Relaxed structures from a DFT study of the reaction Si2H6(g) → Si2H5* + H* (dissociative adsorption) at two neighbouring rebonded atoms at a step's foot (bare Ge and bare Ge) on otherwise H-covered Si(001)-2×1 with rebonded SB steps

They can include metastable forms and reference structures, such as a clean host or a free molecule. Learned potentials proposed many of the starting structures, and made any amorphous part.

A slab (Ge2H96Si204), relaxed in r2SCAN+rVV10 with the first 128 atoms held:
302
Lattice="15.3748 0 0 0 30.7495 0 0 0 27.5" pbc="T T F"
H 1.922 0.789 6
H 5.766 0.789 6
H 9.609 0.789 6
H 13.453 0.789 6
H 1.922 3.055 6
H 5.766 3.055 6
H 9.609 3.055 6
H 13.453 3.055 6
H 1.922 4.633 6
H 5.766 4.633 6
H 9.609 4.633 6
H 13.453 4.633 6
H 1.922 6.899 6
H 5.766 6.899 6
H 9.609 6.899 6
H 13.453 6.899 6
H 1.922 8.476 6
H 5.766 8.476 6
H 9.609 8.476 6
H 13.453 8.476 6
H 1.922 10.742 6
H 5.766 10.742 6
H 9.609 10.742 6
H 13.453 10.742 6
H 1.922 12.32 6
H 5.766 12.32 6
H 9.609 12.32 6
H 13.453 12.32 6
H 1.922 14.586 6
H 5.766 14.586 6
H 9.609 14.586 6
H 13.453 14.586 6
H 1.922 16.164 6
H 5.766 16.164 6
H 9.609 16.164 6
H 13.453 16.164 6
H 1.922 18.43 6
H 5.766 18.43 6
H 9.609 18.43 6
H 13.453 18.43 6
H 1.922 20.007 6
H 5.766 20.007 6
H 9.609 20.007 6
H 13.453 20.007 6
H 1.922 22.273 6
H 5.766 22.273 6
H 9.609 22.273 6
H 13.453 22.273 6
H 1.922 23.851 6
H 5.766 23.851 6
H 9.609 23.851 6
H 13.453 23.851 6
H 1.922 26.117 6
H 5.766 26.117 6
H 9.609 26.117 6
H 13.453 26.117 6
H 1.922 27.695 6
H 5.766 27.695 6
H 9.609 27.695 6
H 13.453 27.695 6
H 1.922 29.961 6
H 5.766 29.961 6
H 9.609 29.961 6
H 13.453 29.961 6
Si 1.922 1.922 6.968
Si 5.766 1.922 6.968
Si 9.609 1.922 6.968
Si 13.453 1.922 6.968
Si 1.922 5.766 6.968
Si 5.766 5.766 6.968
Si 9.609 5.766 6.968
Si 13.453 5.766 6.968
Si 1.922 9.609 6.968
Si 5.766 9.609 6.968
Si 9.609 9.609 6.968
Si 13.453 9.609 6.968
Si 1.922 13.453 6.968
Si 5.766 13.453 6.968
Si 9.609 13.453 6.968
Si 13.453 13.453 6.968
Si 1.922 17.297 6.968
Si 5.766 17.297 6.968
Si 9.609 17.297 6.968
Si 13.453 17.297 6.968
Si 1.922 21.14 6.968
Si 5.766 21.14 6.968
Si 9.609 21.14 6.968
Si 13.453 21.14 6.968
Si 1.922 24.984 6.968
Si 5.766 24.984 6.968
Si 9.609 24.984 6.968
Si 13.453 24.984 6.968
Si 1.922 28.828 6.968
Si 5.766 28.828 6.968
Si 9.609 28.828 6.968
Si 13.453 28.828 6.968
Si 0 1.922 8.327
Si 3.844 1.922 8.327
Si 7.687 1.922 8.327
Si 11.531 1.922 8.327
Si 0 5.766 8.327
Si 3.844 5.766 8.327
Si 7.687 5.766 8.327
Si 11.531 5.766 8.327
Si 0 9.609 8.327
Si 3.844 9.609 8.327
Si 7.687 9.609 8.327
Si 11.531 9.609 8.327
Si 0 13.453 8.327
Si 3.844 13.453 8.327
Si 7.687 13.453 8.327
Si 11.531 13.453 8.327
Si 0 17.297 8.327
Si 3.844 17.297 8.327
Si 7.687 17.297 8.327
Si 11.531 17.297 8.327
Si 0 21.14 8.327
Si 3.844 21.14 8.327
Si 7.687 21.14 8.327
Si 11.531 21.14 8.327
Si 0 24.984 8.327
Si 3.844 24.984 8.327
Si 7.687 24.984 8.327
Si 11.531 24.984 8.327
Si 0 28.828 8.327
Si 3.844 28.828 8.327
Si 7.687 28.828 8.327
Si 11.531 28.828 8.327
Si 0.003 3.843 9.63
Si 3.846 3.844 9.63
Si 7.686 3.843 9.63
Si 11.531 3.843 9.63
Si 3.876 11.529 9.615
Si 7.667 11.522 9.631
Si 11.533 11.526 9.622
Si 15.364 11.525 9.616
Si 3.863 26.911 9.615
Si 7.668 26.911 9.615
Si 11.551 26.911 9.615
Si 15.356 26.911 9.615
Si 3.871 15.381 9.667
Si 7.657 15.383 9.67
Si 11.555 15.382 9.668
Si 15.355 15.383 9.667
Si 3.876 19.22 9.709
Si 7.652 19.22 9.709
Si 11.564 19.22 9.71
Si 15.343 19.219 9.711
Si 3.868 23.057 9.668
Si 7.662 23.057 9.668
Si 11.556 23.057 9.668
Si 15.35 23.057 9.668
Si 0.01 7.712 9.785
Si 3.85 7.714 9.794
Si 7.67 7.711 9.79
Si 11.525 7.715 9.789
Si -0.001 30.719 9.794
Si 3.845 30.718 9.793
Si 7.685 30.718 9.793
Si 11.534 30.718 9.793
Si 1.924 3.843 10.945
Si 5.765 3.847 10.948
Si 9.609 3.838 10.942
Si 13.454 3.837 10.942
Si 1.932 11.497 10.867
Si 9.612 11.504 10.921
Si 1.922 26.94 10.869
Si 9.609 26.941 10.868
Si 5.769 11.574 10.974
Si 13.442 11.596 10.951
Si 1.926 15.382 10.953
Si 9.607 15.395 10.951
Si 1.922 19.219 11.006
Si 9.608 19.228 11.002
Si 1.922 23.057 10.953
Si 9.609 23.061 10.95
Si 5.765 26.858 10.957
Si 13.453 26.858 10.957
Si 5.764 15.425 11.078
Si 13.456 15.444 11.066
Si 5.765 23.012 11.072
Si 13.453 23.012 11.072
Si 9.598 7.737 11.22
Si 13.459 7.746 11.216
Si 1.925 7.755 11.233
Si 5.763 19.222 11.172
Si 13.453 19.225 11.173
Si 1.922 30.679 11.234
Si 5.764 30.658 11.242
Si 9.611 30.676 11.23
Si 13.454 30.658 11.244
Si 5.758 7.791 11.254
Si 1.934 13.394 12.159
Si 9.569 13.426 12.186
Si 1.922 25.044 12.161
Si 9.609 25.047 12.16
Si 5.782 13.471 12.348
Si 13.469 13.491 12.336
Si 1.924 17.27 12.304
Si 9.603 17.285 12.303
Si 1.922 21.169 12.304
Si 9.608 21.177 12.302
Si 5.765 24.969 12.337
Si 13.453 24.969 12.338
Si 1.924 2.009 12.428
Si 5.762 1.999 12.421
Si 9.612 2.002 12.423
Si 13.454 2 12.426
Si 1.926 5.676 12.43
Si 5.766 5.69 12.432
Si 9.606 5.668 12.431
Si 13.456 5.673 12.427
Si 1.928 9.846 12.522
Si 9.426 9.782 12.547
Si 13.511 9.833 12.519
Si 1.922 28.589 12.525
Si 9.61 28.59 12.523
Si 5.794 9.88 12.567
Si 5.764 17.278 12.552
Si 13.455 17.282 12.558
Si 5.765 21.169 12.554
Si 13.454 21.17 12.556
Si 5.765 28.559 12.558
Si 13.454 28.559 12.559
Ge 11.447 10.704 13.414
Si 11.465 13.257 13.547
Si 0 2.635 13.641
Si 3.847 2.637 13.642
Si 7.685 2.621 13.633
Si 11.533 2.634 13.638
Si 0.003 5.046 13.642
Si 3.849 5.049 13.647
Si 7.685 5.026 13.636
Si 11.532 5.045 13.641
Si 0.073 13.143 13.566
Si 3.791 13.122 13.567
Si 7.742 13.149 13.618
Si 0.063 25.305 13.567
Si 3.781 25.304 13.567
Si 7.749 25.31 13.566
Si 11.469 25.309 13.566
Si 0.037 10.648 13.728
Si 3.832 10.616 13.724
Si 0.024 27.803 13.736
Si 3.82 27.803 13.736
Si 7.711 27.807 13.734
Si 11.507 27.806 13.735
Si 0.118 17.184 13.805
Si 3.73 17.18 13.804
Si 7.798 17.211 13.804
Si 11.412 17.215 13.8
Si 0.116 21.259 13.804
Si 3.728 21.258 13.804
Si 7.802 21.273 13.801
Si 11.415 21.272 13.801
Ge 7.651 10.535 14.088
H 9.52 7.722 14.734
Si 0.72 15.073 14.903
Si 3.141 15.061 14.896
Si 8.37 15.108 14.902
Si 10.79 15.136 14.927
Si 0.712 23.372 14.901
Si 3.133 23.371 14.901
Si 8.398 23.382 14.9
Si 10.819 23.381 14.901
H -0.001 2.109 15.039
H 3.846 2.107 15.039
H 7.687 2.098 15.032
H 11.531 2.111 15.037
H 7.703 5.514 15.048
H 3.842 5.572 15.046
H 11.537 5.567 15.039
H 15.372 5.573 15.04
H 6.089 7.861 14.982
Si 0.716 19.222 14.981
Si 3.131 19.219 14.98
Si 8.397 19.243 14.98
Si 10.812 19.244 14.983
H 0.012 10.141 15.131
H 3.799 10.135 15.138
H 0.04 28.295 15.146
H 3.805 28.295 15.145
H 7.727 28.298 15.144
H 11.491 28.297 15.144
Si 9.079 8.035 16.123
Si 6.743 7.963 16.315
H 0.23 15.067 16.315
H 3.619 15.068 16.311
H 7.899 15.128 16.32
H 11.307 15.109 16.327
H 0.227 23.371 16.314
H 3.617 23.37 16.314
H 7.912 23.378 16.313
H 11.305 23.377 16.314
H 0.222 19.22 16.391
H 3.623 19.22 16.39
H 7.904 19.239 16.389
H 11.311 19.236 16.391
H 9.649 9.36 16.488
H 9.696 7.009 17.01
H 6.23 9.17 17.013
H 6.336 6.762 17.097

A slab (Ge2H96Si204), relaxed in r2SCAN+rVV10 with the first 128 atoms held:
302
Lattice="15.3748 0 0 0 30.7495 0 0 0 27.5" pbc="T T F"
H 1.922 0.789 6
H 5.766 0.789 6
H 9.609 0.789 6
H 13.453 0.789 6
H 1.922 3.055 6
H 5.766 3.055 6
H 9.609 3.055 6
H 13.453 3.055 6
H 1.922 4.633 6
H 5.766 4.633 6
H 9.609 4.633 6
H 13.453 4.633 6
H 1.922 6.899 6
H 5.766 6.899 6
H 9.609 6.899 6
H 13.453 6.899 6
H 1.922 8.476 6
H 5.766 8.476 6
H 9.609 8.476 6
H 13.453 8.476 6
H 1.922 10.742 6
H 5.766 10.742 6
H 9.609 10.742 6
H 13.453 10.742 6
H 1.922 12.32 6
H 5.766 12.32 6
H 9.609 12.32 6
H 13.453 12.32 6
H 1.922 14.586 6
H 5.766 14.586 6
H 9.609 14.586 6
H 13.453 14.586 6
H 1.922 16.164 6
H 5.766 16.164 6
H 9.609 16.164 6
H 13.453 16.164 6
H 1.922 18.43 6
H 5.766 18.43 6
H 9.609 18.43 6
H 13.453 18.43 6
H 1.922 20.007 6
H 5.766 20.007 6
H 9.609 20.007 6
H 13.453 20.007 6
H 1.922 22.273 6
H 5.766 22.273 6
H 9.609 22.273 6
H 13.453 22.273 6
H 1.922 23.851 6
H 5.766 23.851 6
H 9.609 23.851 6
H 13.453 23.851 6
H 1.922 26.117 6
H 5.766 26.117 6
H 9.609 26.117 6
H 13.453 26.117 6
H 1.922 27.695 6
H 5.766 27.695 6
H 9.609 27.695 6
H 13.453 27.695 6
H 1.922 29.961 6
H 5.766 29.961 6
H 9.609 29.961 6
H 13.453 29.961 6
Si 1.922 1.922 6.968
Si 5.766 1.922 6.968
Si 9.609 1.922 6.968
Si 13.453 1.922 6.968
Si 1.922 5.766 6.968
Si 5.766 5.766 6.968
Si 9.609 5.766 6.968
Si 13.453 5.766 6.968
Si 1.922 9.609 6.968
Si 5.766 9.609 6.968
Si 9.609 9.609 6.968
Si 13.453 9.609 6.968
Si 1.922 13.453 6.968
Si 5.766 13.453 6.968
Si 9.609 13.453 6.968
Si 13.453 13.453 6.968
Si 1.922 17.297 6.968
Si 5.766 17.297 6.968
Si 9.609 17.297 6.968
Si 13.453 17.297 6.968
Si 1.922 21.14 6.968
Si 5.766 21.14 6.968
Si 9.609 21.14 6.968
Si 13.453 21.14 6.968
Si 1.922 24.984 6.968
Si 5.766 24.984 6.968
Si 9.609 24.984 6.968
Si 13.453 24.984 6.968
Si 1.922 28.828 6.968
Si 5.766 28.828 6.968
Si 9.609 28.828 6.968
Si 13.453 28.828 6.968
Si 0 1.922 8.327
Si 3.844 1.922 8.327
Si 7.687 1.922 8.327
Si 11.531 1.922 8.327
Si 0 5.766 8.327
Si 3.844 5.766 8.327
Si 7.687 5.766 8.327
Si 11.531 5.766 8.327
Si 0 9.609 8.327
Si 3.844 9.609 8.327
Si 7.687 9.609 8.327
Si 11.531 9.609 8.327
Si 0 13.453 8.327
Si 3.844 13.453 8.327
Si 7.687 13.453 8.327
Si 11.531 13.453 8.327
Si 0 17.297 8.327
Si 3.844 17.297 8.327
Si 7.687 17.297 8.327
Si 11.531 17.297 8.327
Si 0 21.14 8.327
Si 3.844 21.14 8.327
Si 7.687 21.14 8.327
Si 11.531 21.14 8.327
Si 0 24.984 8.327
Si 3.844 24.984 8.327
Si 7.687 24.984 8.327
Si 11.531 24.984 8.327
Si 0 28.828 8.327
Si 3.844 28.828 8.327
Si 7.687 28.828 8.327
Si 11.531 28.828 8.327
Si 0 3.843 9.63
Si 3.844 3.844 9.63
Si 7.688 3.843 9.631
Si 11.531 3.843 9.63
Si 3.864 11.528 9.614
Si 7.674 11.525 9.626
Si 11.546 11.525 9.625
Si 15.353 11.528 9.616
Si 3.863 26.911 9.615
Si 7.668 26.911 9.615
Si 11.551 26.911 9.615
Si 15.355 26.911 9.615
Si 3.866 15.382 9.666
Si 7.661 15.382 9.669
Si 11.558 15.382 9.668
Si 15.351 15.382 9.667
Si 3.876 19.219 9.71
Si 7.654 19.219 9.71
Si 11.565 19.219 9.71
Si 15.342 19.219 9.71
Si 3.868 23.057 9.668
Si 7.662 23.057 9.668
Si 11.556 23.057 9.668
Si 15.35 23.057 9.668
Si 0.002 7.714 9.789
Si 3.842 7.713 9.79
Si 7.683 7.715 9.792
Si 11.535 7.715 9.793
Si 3.845 30.718 9.793
Si 7.685 30.718 9.794
Si 11.534 30.718 9.793
Si 15.373 30.719 9.794
Si 1.922 3.842 10.944
Si 5.765 3.841 10.945
Si 9.61 3.84 10.945
Si 13.453 3.841 10.944
Si 1.922 11.497 10.865
Si 9.611 11.501 10.903
Si 1.922 26.94 10.869
Si 9.609 26.941 10.868
Si 5.77 11.58 10.962
Si 13.447 11.579 10.965
Si 1.922 15.381 10.953
Si 9.611 15.392 10.951
Si 1.922 19.219 11.006
Si 9.609 19.225 11.004
Si 1.922 23.056 10.953
Si 9.609 23.06 10.951
Si 5.765 26.857 10.957
Si 13.453 26.858 10.957
Si 5.761 15.435 11.069
Si 13.455 15.431 11.072
Si 5.765 23.011 11.072
Si 13.453 23.011 11.072
Si 9.608 7.739 11.228
Si 1.922 7.754 11.233
Si 5.759 7.765 11.238
Si 13.46 7.767 11.237
Si 5.765 19.222 11.173
Si 13.454 19.221 11.173
Si 1.922 30.678 11.234
Si 5.764 30.656 11.242
Si 9.611 30.676 11.231
Si 13.453 30.658 11.244
Si 1.922 13.393 12.159
Si 9.612 13.415 12.174
Si 1.922 25.043 12.161
Si 9.609 25.046 12.161
Si 5.757 13.48 12.336
Si 13.457 13.476 12.342
Si 1.922 17.269 12.304
Si 9.609 17.279 12.304
Si 1.922 21.168 12.304
Si 9.609 21.174 12.303
Si 5.765 24.968 12.338
Si 13.453 24.968 12.338
Si 1.922 2.008 12.428
Si 5.762 1.997 12.422
Si 9.612 2.003 12.425
Si 13.453 2.001 12.427
Si 1.922 5.675 12.429
Si 5.765 5.678 12.431
Si 9.607 5.669 12.435
Si 13.453 5.679 12.426
Si 1.923 9.847 12.518
Si 9.614 9.805 12.524
Si 5.728 9.856 12.541
Si 13.488 9.855 12.544
Si 1.922 28.588 12.525
Si 9.609 28.589 12.524
Si 5.764 17.277 12.556
Si 13.454 17.277 12.556
Si 5.765 21.168 12.555
Si 13.453 21.168 12.555
Si 5.765 28.558 12.558
Si 13.453 28.558 12.559
Si -0.001 2.636 13.642
Si 3.845 2.634 13.642
Si 7.685 2.621 13.634
Si 11.533 2.635 13.642
Si -0.001 5.047 13.642
Si 3.844 5.045 13.645
Si 7.684 5.028 13.641
Si 11.534 5.047 13.645
Si 0.065 13.13 13.569
Si 3.779 13.131 13.568
Si 7.744 13.206 13.563
Si 11.472 13.196 13.574
Si 0.062 25.304 13.567
Si 3.781 25.304 13.567
Si 7.75 25.308 13.566
Si 11.469 25.308 13.566
Si 0.035 10.629 13.73
Si 3.81 10.63 13.732
Ge 7.694 10.645 13.735
Si 0.024 27.802 13.736
Si 3.82 27.802 13.736
Si 7.711 27.805 13.735
Si 11.507 27.805 13.735
Ge 11.525 10.624 13.771
Si 0.116 17.181 13.805
Si 3.728 17.181 13.805
Si 7.802 17.205 13.804
Si 11.416 17.205 13.804
Si 0.116 21.257 13.804
Si 3.728 21.257 13.804
Si 7.803 21.269 13.802
Si 11.416 21.268 13.802
Si 0.712 15.066 14.901
Si 3.132 15.067 14.901
Si 8.399 15.109 14.915
Si 10.819 15.108 14.915
Si 0.711 23.37 14.901
Si 3.132 23.37 14.901
Si 8.399 23.378 14.901
Si 10.819 23.378 14.901
H 0 2.109 15.039
H 3.845 2.106 15.039
H 7.686 2.096 15.033
H 11.531 2.108 15.039
H -0.001 5.573 15.04
H 3.844 5.571 15.042
H 11.534 5.572 15.043
H 9.347 7.935 14.989
Si 0.714 19.219 14.981
Si 3.129 19.219 14.981
Si 8.402 19.238 14.981
Si 10.816 19.238 14.982
H 7.683 5.519 15.051
H 0.048 10.135 15.139
H 3.8 10.135 15.14
H 0.039 28.294 15.146
H 3.804 28.294 15.146
H 7.727 28.297 15.144
H 11.491 28.296 15.145
H 7.016 8.104 15.616
H 9.674 11.216 16.02
Si 8.413 8.255 16.103
H 0.228 15.067 16.314
H 3.617 15.067 16.314
H 7.904 15.103 16.325
H 11.31 15.106 16.326
H 0.227 23.37 16.314
H 3.616 23.37 16.314
H 7.913 23.375 16.314
H 11.305 23.375 16.314
H 0.221 19.22 16.391
H 3.623 19.219 16.391
H 7.906 19.234 16.391
H 11.312 19.234 16.391
Si 8.8 10.42 16.929
H 7.521 11.147 17.137
H 8.634 7.249 17.178
H 9.499 10.334 18.242
